Relaxed structures: Pnnm OsP2(001) on R-3m Ba3V2O8(0001)

2 cells of OsP2(001) on 2 of Ba3V2O8(0001), with [010] along [1-210]; the film is strained by −2.1% and −2.4% in the plane and −0.1% along its normal. The learned potential PET-MAD placed the film on the substrate, for up to three pairs of terminations. DFT then relaxed up to 6 Å on each side of the interface, with the rest of the substrate held and the rest of the film rigid, and the same atoms of each slab alone.

The interface (18 Ba, 48 O, 32 Os, 64 P and 12 V atoms), relaxed in r2SCAN+rVV10:
174
Lattice="5.7508 0 0 0 9.9606 0 0 0 57.6" pbc="T T F"
Ba 2.881 4.979 7.058
Ba 0.006 9.959 7.058
O 2.853 0.064 7.506
O 4.268 2.442 7.516
O 1.503 2.477 7.52
O 5.729 5.044 7.506
O 1.392 7.423 7.516
O 4.378 7.457 7.52
V 2.876 1.658 8.107
V 0.001 6.638 8.107
O 2.874 4.974 9.524
O 5.75 9.954 9.524
Ba 0.001 3.327 9.597
Ba 2.877 8.307 9.597
O 2.877 1.642 9.819
O 0.001 6.622 9.819
V 0 0 11.235
V 2.875 4.98 11.235
O 0 1.615 11.801
O 1.476 4.173 11.801
O 4.274 4.173 11.801
O 2.875 6.596 11.801
O 1.399 9.153 11.801
O 4.352 9.153 11.801
Ba 2.875 1.66 12.376
Ba 0 6.64 12.376
Ba 0 3.32 14.007
Ba 2.875 8.3 14.007
O 1.399 0.808 14.581
O 4.352 0.808 14.581
O 2.875 3.365 14.581
O 1.476 5.788 14.581
O 4.274 5.788 14.581
O 0 8.345 14.581
V 0 0 15.165
V 2.875 4.98 15.165
O 0 3.32 16.61
O 2.875 8.3 16.61
Ba 2.875 1.66 16.739
Ba 0 6.64 16.739
O 0 0 16.868
O 2.875 4.98 16.868
V 0 3.32 18.313
V 2.875 8.3 18.313
O 1.399 2.512 18.897
O 4.352 2.512 18.897
O 0 4.936 18.897
O 1.476 7.493 18.897
O 4.274 7.493 18.897
O 2.875 9.916 18.897
Ba 0 0 19.471
Ba 2.875 4.98 19.471
Ba 2.875 1.66 21.102
Ba 0 6.64 21.102
O 0 1.705 21.677
O 1.399 4.128 21.677
O 4.352 4.128 21.677
O 2.875 6.685 21.677
O 1.476 9.108 21.677
O 4.274 9.108 21.677
V 0.001 3.32 22.247
V 2.873 8.302 22.255
Ba 5.721 0.052 23.837
O 3.342 1.493 23.822
Ba 2.93 4.968 23.807
O 5.209 6.503 23.768
O 0.051 3.311 23.934
O 2.796 8.317 23.941
V 5.607 6.668 25.417
V 2.981 1.681 25.485
O 1.361 5.948 25.663
O 1.486 0.985 25.795
O 5.71 8.294 25.828
O 2.866 3.318 25.852
Ba 0.181 3.46 26.497
O 4.404 5.898 26.503
Ba 2.684 8.189 26.503
O 4.216 0.976 26.583
Os 4.319 0.885 28.622
Os 4.352 5.863 28.6
P 2.193 5.052 28.678
P 0.757 6.652 28.729
P 2.159 0.095 28.809
P 0.729 1.643 28.816
P 5.051 4.219 30.041
P 3.62 7.496 30.042
P 3.614 2.523 30.068
Os 1.459 3.377 30.135
P 5.052 9.192 30.069
Os 1.46 8.338 30.151
Os 4.334 0.876 31.633
P 0.73 1.696 31.649
P 2.187 5.043 31.637
Os 4.333 5.856 31.623
P 0.728 6.667 31.647
P 2.188 0.058 31.654
P 3.609 2.552 33.105
Os 1.456 3.367 33.107
P 5.057 4.185 33.101
P 3.609 7.527 33.101
Os 1.459 8.346 33.11
P 5.057 9.16 33.106
P 2.176 0.072 34.605
Os 4.332 0.875 34.607
P 0.738 1.683 34.606
P 2.176 5.052 34.605
Os 4.332 5.856 34.607
P 0.738 6.663 34.606
P 3.616 2.554 36.07
Os 1.458 3.368 36.071
P 5.053 4.178 36.07
P 3.616 7.534 36.07
Os 1.458 8.348 36.071
P 5.053 9.159 36.07
P 2.176 0.072 37.533
Os 4.332 0.875 37.535
P 0.738 1.683 37.534
P 2.176 5.052 37.533
Os 4.332 5.856 37.535
P 0.738 6.663 37.534
P 3.616 2.554 38.998
Os 1.458 3.368 38.999
P 5.053 4.178 38.998
P 3.616 7.534 38.998
Os 1.458 8.348 38.999
P 5.053 9.159 38.998
P 2.176 0.072 40.461
Os 4.332 0.875 40.463
P 0.738 1.683 40.462
P 2.176 5.052 40.461
Os 4.332 5.856 40.463
P 0.738 6.663 40.462
P 3.616 2.554 41.926
Os 1.458 3.368 41.927
P 5.053 4.178 41.926
P 3.616 7.534 41.926
Os 1.458 8.348 41.927
P 5.053 9.159 41.926
P 2.176 0.072 43.389
Os 4.332 0.875 43.391
P 0.738 1.683 43.389
P 2.176 5.052 43.389
Os 4.332 5.856 43.391
P 0.738 6.663 43.389
P 3.616 2.554 44.853
Os 1.458 3.368 44.854
P 5.053 4.178 44.853
P 3.616 7.534 44.853
Os 1.458 8.348 44.854
P 5.053 9.159 44.853
P 2.173 0.062 46.313
Os 4.333 0.875 46.315
P 0.743 1.688 46.311
P 2.173 5.042 46.313
Os 4.333 5.856 46.315
P 0.743 6.668 46.311
Os 1.456 3.364 47.74
Os 1.456 8.345 47.74
P 3.604 2.563 47.769
P 5.062 4.169 47.768
P 3.604 7.543 47.769
P 5.062 9.149 47.768
Os 4.332 0.873 49.199
Os 4.332 5.854 49.199
P 2.172 0.043 49.299
P 0.743 1.706 49.3
P 2.172 5.023 49.299
P 0.743 6.686 49.3
Os 1.452 3.364 50.623
Os 1.452 8.344 50.623
P 3.573 2.576 50.668
P 5.086 4.155 50.653
P 3.573 7.556 50.668
P 5.086 9.136 50.653

The strained slab of Pnnm OsP2(001) alone (32 Os and 64 P atoms), relaxed in r2SCAN+rVV10:
96
Lattice="5.7508 0 0 0 9.9606 0 0 0 35.84" pbc="T T F"
P 2.202 0.087 6.848
P 0.689 1.667 6.849
P 2.202 5.068 6.848
P 0.689 6.648 6.849
Os 4.321 0.877 6.921
Os 4.321 5.858 6.921
P 3.594 2.526 8.284
Os 1.445 3.368 8.321
P 5.047 4.208 8.283
P 3.594 7.506 8.284
Os 1.445 8.348 8.321
P 5.047 9.189 8.283
P 2.166 0.058 9.815
Os 4.32 0.877 9.829
P 0.725 1.695 9.815
P 2.166 5.039 9.815
Os 4.32 5.857 9.829
P 0.725 6.675 9.815
P 3.593 2.551 11.298
Os 1.445 3.366 11.301
P 5.048 4.182 11.297
P 3.593 7.531 11.298
Os 1.445 8.347 11.301
P 5.048 9.162 11.297
P 2.164 0.072 12.794
Os 4.32 0.875 12.796
P 0.726 1.683 12.795
P 2.164 5.052 12.794
Os 4.32 5.855 12.796
P 0.726 6.663 12.795
P 3.603 2.553 14.258
Os 1.446 3.367 14.259
P 5.04 4.178 14.258
P 3.603 7.534 14.258
Os 1.446 8.348 14.259
P 5.04 9.159 14.258
P 2.164 0.072 15.721
Os 4.32 0.875 15.723
P 0.726 1.683 15.722
P 2.164 5.052 15.721
Os 4.32 5.855 15.723
P 0.726 6.663 15.722
P 3.603 2.553 17.186
Os 1.446 3.367 17.187
P 5.04 4.178 17.186
P 3.603 7.534 17.186
Os 1.446 8.348 17.187
P 5.04 9.159 17.186
P 2.164 0.072 18.649
P 2.164 5.052 18.649
Os 4.32 0.875 18.651
P 0.726 1.683 18.65
Os 4.32 5.855 18.651
P 0.726 6.663 18.65
P 3.603 2.553 20.114
Os 1.446 3.367 20.115
P 5.04 4.178 20.114
P 3.603 7.534 20.114
Os 1.446 8.348 20.115
P 5.04 9.159 20.114
P 2.164 0.072 21.577
Os 4.32 0.875 21.579
P 0.726 1.683 21.578
P 2.164 5.052 21.577
Os 4.32 5.855 21.579
P 0.726 6.663 21.578
P 3.603 2.553 23.042
Os 1.446 3.367 23.043
P 5.04 4.178 23.042
P 3.603 7.534 23.042
Os 1.446 8.348 23.043
P 5.04 9.159 23.042
P 2.161 0.062 24.501
Os 4.321 0.875 24.503
P 0.731 1.687 24.499
P 2.161 5.042 24.501
Os 4.321 5.856 24.503
P 0.731 6.668 24.499
Os 1.444 3.364 25.928
Os 1.444 8.345 25.928
P 3.591 2.563 25.957
P 5.05 4.169 25.957
P 3.591 7.543 25.957
P 5.05 9.149 25.957
Os 4.32 0.873 27.387
Os 4.32 5.854 27.387
P 2.16 0.043 27.488
P 0.731 1.706 27.488
P 2.16 5.023 27.488
P 0.731 6.686 27.488
Os 1.44 3.364 28.811
P 5.074 4.155 28.842
Os 1.44 8.344 28.811
P 5.074 9.136 28.842
P 3.56 2.576 28.856
P 3.56 7.556 28.856
